Relaxed surfaces of YNiBi (F-43m)

Miller indices refer to the conventional cell with roughly a = 6.4 Å. A slab's termination, or an adsorbate's site, needn't be the most stable one. Unless it was free, the lattice is the bulk crystal's, which may come from another functional.

A (100) slab (10 Bi, 10 Ni and 10 Y atoms), relaxed in PBEsol:
30
Lattice="6.3901 0 0 0 6.3901 0 0 0 31.2753" pbc="T T F"
Ni 1.598 4.793 8.115
Bi 3.244 0.049 9.167
Bi 6.341 3.146 9.167
Y 6.38 0.011 9.309
Y 3.206 3.184 9.309
Ni 1.598 1.598 10.866
Ni 4.793 4.793 10.866
Y 0.01 3.205 12.425
Y 3.185 6.38 12.425
Bi 6.384 0.006 12.457
Bi 3.201 3.189 12.457
Ni 4.793 1.598 14.031
Ni 1.598 4.793 14.04
Y 0 0 15.638
Bi 3.198 0 15.638
Y 3.195 3.195 15.638
Bi 6.387 3.195 15.638
Ni 1.598 1.598 17.235
Ni 4.793 4.793 17.244
Bi 3.201 3.201 18.819
Bi 6.384 6.384 18.819
Y 3.185 0.01 18.85
Y 0.01 3.185 18.85
Ni 4.793 1.598 20.409
Ni 1.598 4.793 20.41
Y 3.206 3.206 21.966
Y 6.38 6.379 21.966
Bi 6.341 3.244 22.109
Bi 3.244 6.341 22.109
Ni 1.598 1.598 23.16

A (100) slab (5 Bi, 5 Ni and 5 Y atoms), relaxed in PBEsol with the first 6 atoms held:
15
Lattice="4.5185 0 0 0 4.5185 0 0 0 29.6778" pbc="T T F"
Ni 2.259 0 12.443
Y 0 0 14.04
Bi 2.259 2.259 14.04
Ni 0 2.259 15.638
Bi 0 0 17.235
Y 2.259 2.259 17.235
Bi 2.259 2.259 7.598
Y 0 0 7.715
Ni 0 2.259 9.264
Y 2.259 2.259 10.835
Bi 0 0 10.863
Ni 2.259 0 18.805
Y 0 0 20.382
Bi 2.259 2.259 20.502
Ni 0 2.259 21.666

A (110) slab (7 Bi, 7 Ni and 7 Y atoms), relaxed in PBEsol:
21
Lattice="4.5185 0 0 0 6.3901 0 0 0 28.8555" pbc="T T F"
Bi 0 3.217 7.481
Y 0 0.031 7.708
Ni 2.259 1.629 7.845
Y 2.259 3.166 9.877
Ni 0 4.825 9.884
Bi 2.259 6.349 9.919
Ni 2.259 1.579 12.177
Bi 0 3.194 12.157
Y 0 6.388 12.17
Y 2.259 3.174 14.428
Ni 0 4.786 14.428
Bi 2.259 6.368 14.428
Ni 2.259 1.579 16.679
Bi 0 3.194 16.698
Y 0 6.388 16.685
Bi 2.259 6.349 18.936
Y 2.259 3.166 18.978
Ni 0 4.825 18.971
Ni 2.259 1.629 21.011
Y 0 0.031 21.148
Bi 0 3.217 21.374

A (210) slab (10 Bi, 10 Ni and 10 Y atoms), relaxed in PBEsol with the first 12 atoms held:
30
Lattice="6.3901 0 0 -3.1951 7.1444 0 0 0 28.8743" pbc="T T F"
Y 0 1.429 11.937
Bi 3.195 1.429 11.937
Ni 1.598 6.43 12.651
Bi 0 4.287 13.365
Y 3.195 4.287 13.365
Ni 1.598 2.143 14.08
Bi 0 0 14.794
Y 3.195 0 14.794
Ni -1.598 5.001 15.509
Y 0 2.858 16.223
Bi 3.195 2.858 16.223
Ni 4.793 0.714 16.938
Bi -0.14 7.035 7.56
Y 6.246 0.1 7.82
Ni 1.555 5.082 8.563
Y 3.226 2.765 9.045
Bi 0.029 2.913 9.01
Ni 1.56 0.718 9.813
Y 0.011 5.725 10.512
Bi 3.23 5.679 10.519
Ni 4.771 3.552 11.204
Bi 0.034 5.743 17.628
Y 3.21 5.695 17.662
Ni 1.559 3.579 18.358
Y 3.177 1.497 19.059
Bi 0.012 1.364 19.185
Ni -1.652 6.353 19.592
Y -0.041 4.293 20.401
Bi 3.092 4.46 20.706
Ni 4.728 2.447 20.872

A (310) slab (11 Bi, 11 Ni and 11 Y atoms), relaxed in PBEsol with the first 12 atoms held:
33
Lattice="6.3901 0 0 0 10.1037 0 0 0 26.414" pbc="T T F"
Y 0 2.021 11.691
Bi 3.195 2.021 11.691
Ni 1.598 7.073 11.691
Ni 4.793 0 12.702
Bi 0 5.052 12.702
Y 3.195 5.052 12.702
Ni 1.598 3.031 13.712
Y 0 8.083 13.712
Bi 3.195 8.083 13.712
Bi 0 1.01 14.723
Y 3.195 1.01 14.723
Ni 4.793 6.062 14.723
Bi 3.05 10.019 7.585
Y 6.23 0.134 7.814
Bi 0.018 3.075 8.628
Y 3.222 2.967 8.694
Ni 4.761 8.19 8.84
Bi 3.241 6.054 9.563
Ni 1.575 1.017 9.7
Y 0.052 6.032 9.666
Ni 4.792 4.044 10.68
Bi 0.039 9.08 10.707
Y 3.213 9.092 10.674
Y 0.013 4.057 15.713
Ni 1.539 9.125 15.734
Bi 3.246 4.01 15.823
Ni 4.736 1.925 16.568
Y 3.163 7.159 16.699
Bi 6.351 7.078 16.862
Ni 1.61 5.188 17.403
Y 6.347 0.04 17.691
Bi 3.083 0.245 17.92
Ni 4.697 8.386 18.384
